Relaxed surfaces of TbCr2Si2C (P4/mmm)

Miller indices refer to the conventional cell with roughly a = 4.0 Å, c = 5.2 Å. A slab's termination, or an adsorbate's site, needn't be the most stable one. Unless it was free, the lattice is the bulk crystal's, which may come from another functional.

A (001) slab (4 C, 8 Cr, 8 Si and 4 Tb atoms), relaxed in r2SCAN:
24
Lattice="3.9496 0 0 0 7.8992 0 0 0 26.0848" pbc="T T F"
Tb 0 0 7.961
Si 1.975 1.989 8.762
Si 1.975 5.911 8.762
Cr 0 1.995 10.337
C 0 3.95 10.304
Cr 1.975 3.95 10.303
Cr 0 5.904 10.337
C 0 0 10.374
Cr 1.975 0 10.433
Si 1.975 1.975 11.852
Si 1.975 5.924 11.852
Tb 0 0 13.038
Tb 0 3.95 13.046
Si 1.975 1.975 14.232
Si 1.975 5.925 14.232
Cr 0 1.954 15.747
C 0 3.95 15.711
Cr 1.975 3.95 15.651
Cr 0 5.945 15.747
C 0 0 15.781
Cr 1.975 0 15.782
Si 1.975 1.961 17.323
Si 1.975 5.938 17.323
Tb 0 3.95 18.124

A (113) slab (14 C, 28 Cr, 28 Si and 14 Tb atoms), relaxed in r2SCAN:
84
Lattice="5.5856 0 0 0 19.8842 0 0 0 25.9046" pbc="T T F"
C 0 19.875 7.353
Si 2.793 8.263 7.944
Si 0 18.105 7.886
Cr 1.411 0.269 8.531
Cr 4.174 0.269 8.531
Cr 1.343 10.19 8.511
Cr 4.242 10.19 8.511
Tb 2.793 5.323 8.612
Tb 0 15.273 8.588
Si 0 12.316 8.723
Si 2.793 2.341 8.8
C 0 8.982 9.138
C 2.793 18.946 9.101
Si 0 5.8 9.333
Si 2.793 15.778 9.317
Tb 0 2.918 10.009
Cr 1.383 7.803 9.952
Cr 4.203 7.803 9.952
Tb 2.793 12.866 9.963
Cr 1.413 17.788 9.954
Cr 4.172 17.788 9.954
Si 2.793 9.823 10.444
Si 0 19.774 10.474
C 2.793 6.652 10.714
C 0 16.63 10.681
Si 2.793 3.484 10.93
Si 0 13.431 10.885
Tb 0 10.466 11.44
Cr 1.402 15.442 11.444
Cr 4.183 15.442 11.444
Tb 2.793 0.537 11.477
Cr 1.391 5.486 11.478
Cr 4.195 5.486 11.478
Si 2.793 17.418 11.947
Si 0 7.459 11.963
C 0 4.304 12.202
C 2.793 14.253 12.16
Si 2.793 11.116 12.432
Si 0 1.172 12.474
Cr 1.397 13.086 12.926
Cr 4.188 13.086 12.926
Cr 1.397 3.145 12.978
Cr 4.188 3.145 12.978
Tb 2.793 8.116 12.952
Tb 0 18.058 12.952
Si 0 15.059 13.43
Si 2.793 5.115 13.473
C 2.793 1.979 13.744
C 0 11.928 13.702
Si 0 8.772 13.941
Si 2.793 18.698 13.956
Cr 1.391 10.745 14.426
Cr 4.195 10.745 14.426
Tb 2.793 15.695 14.427
Cr 1.402 0.79 14.46
Cr 4.183 0.79 14.46
Tb 0 5.766 14.464
Si 0 2.801 15.019
Si 2.793 12.748 14.974
C 2.793 9.58 15.191
C 0 19.486 15.223
Si 0 16.342 15.43
Si 2.793 6.409 15.46
Tb 2.793 3.365 15.94
Tb 0 13.314 15.895
Cr 1.383 8.429 15.953
Cr 4.203 8.429 15.953
Cr 1.413 18.328 15.951
Cr 4.172 18.328 15.951
Si 2.793 0.454 16.587
Si 0 10.432 16.571
C 0 7.25 16.767
C 2.793 17.17 16.803
Si 2.793 13.891 17.104
Si 0 3.916 17.181
Tb 0 0.96 17.316
Tb 2.793 10.91 17.292
Cr 1.343 6.042 17.394
Cr 4.242 6.042 17.394
Cr 1.411 15.962 17.373
Cr 4.174 15.962 17.373
Si 2.793 7.97 17.96
Si 0 18.012 18.017
C 0 16.241 18.55

A (103) slab (14 C, 28 Cr, 28 Si and 14 Tb atoms, net moment 0.6 μB), relaxed in r2SCAN with the first 28 atoms held:
84
Lattice="3.9496 0 0 0 26.0033 0 0 0 26.7616" pbc="T T F"
C 0 12.707 11.755
Cr 1.975 12.707 11.755
C 0 25.709 11.755
Cr 1.975 25.709 11.755
Si 1.975 2.117 12.295
Si 1.975 15.118 12.295
Tb 0 4.407 12.568
Cr 0 10.908 12.568
Tb 0 17.409 12.568
Cr 0 23.909 12.568
Si 1.975 6.697 12.841
Si 1.975 19.699 12.841
C 0 9.108 13.381
Cr 1.975 9.108 13.381
C 0 22.11 13.381
Cr 1.975 22.11 13.381
Si 1.975 11.519 13.921
Si 1.975 24.52 13.921
Tb 0 0.807 14.194
Cr 0 7.308 14.194
Tb 0 13.809 14.194
Cr 0 20.31 14.194
Si 1.975 3.098 14.467
Si 1.975 16.099 14.467
C 0 5.509 15.007
Cr 1.975 5.509 15.007
C 0 18.51 15.007
Cr 1.975 18.51 15.007
Cr 0 21.711 7.793
Tb 0 2.348 7.912
Si 1.975 4.466 7.884
Si 1.975 17.475 8.057
C 0 19.919 8.406
C 0 6.956 8.512
Cr 1.975 19.86 8.537
Cr 1.975 6.918 8.57
Si 1.975 9.412 8.944
Si 1.975 22.504 8.905
Cr 0 5.118 9.255
Cr 0 18.055 9.292
Tb 0 11.629 9.437
Si 1.975 0.871 9.462
Si 1.975 13.88 9.501
Tb 0 24.678 9.464
C 0 3.313 10.128
C 0 16.29 10.128
Cr 1.975 16.267 10.116
Cr 1.975 3.309 10.171
Si 1.975 5.7 10.696
Si 1.975 18.697 10.668
Tb 0 8.025 10.876
Cr 0 14.495 10.907
Tb 0 20.985 10.924
Cr 0 1.513 10.972
Si 1.975 10.24 11.144
Si 1.975 23.288 11.192
Si 1.975 7.928 15.582
Si 1.975 20.971 15.603
Tb 0 10.215 15.834
Cr 0 16.719 15.796
Cr 0 3.703 15.855
Tb 0 23.198 15.881
Si 1.975 12.513 16.078
Si 1.975 25.522 16.085
C 0 1.907 16.64
C 0 14.927 16.631
Cr 1.975 14.922 16.596
Cr 1.975 1.933 16.653
Si 1.975 4.315 17.266
Tb 0 6.526 17.306
Si 1.975 17.389 17.308
Tb 0 19.608 17.311
Cr 0 0.117 17.492
Cr 0 13.149 17.503
Si 1.975 21.814 17.797
Si 1.975 8.709 17.865
Cr 1.975 11.386 18.241
C 0 24.243 18.209
Cr 1.975 24.29 18.177
C 0 11.318 18.401
Si 1.975 0.687 18.689
Si 1.975 13.796 18.906
Tb 0 15.91 18.855
Cr 0 9.51 18.984
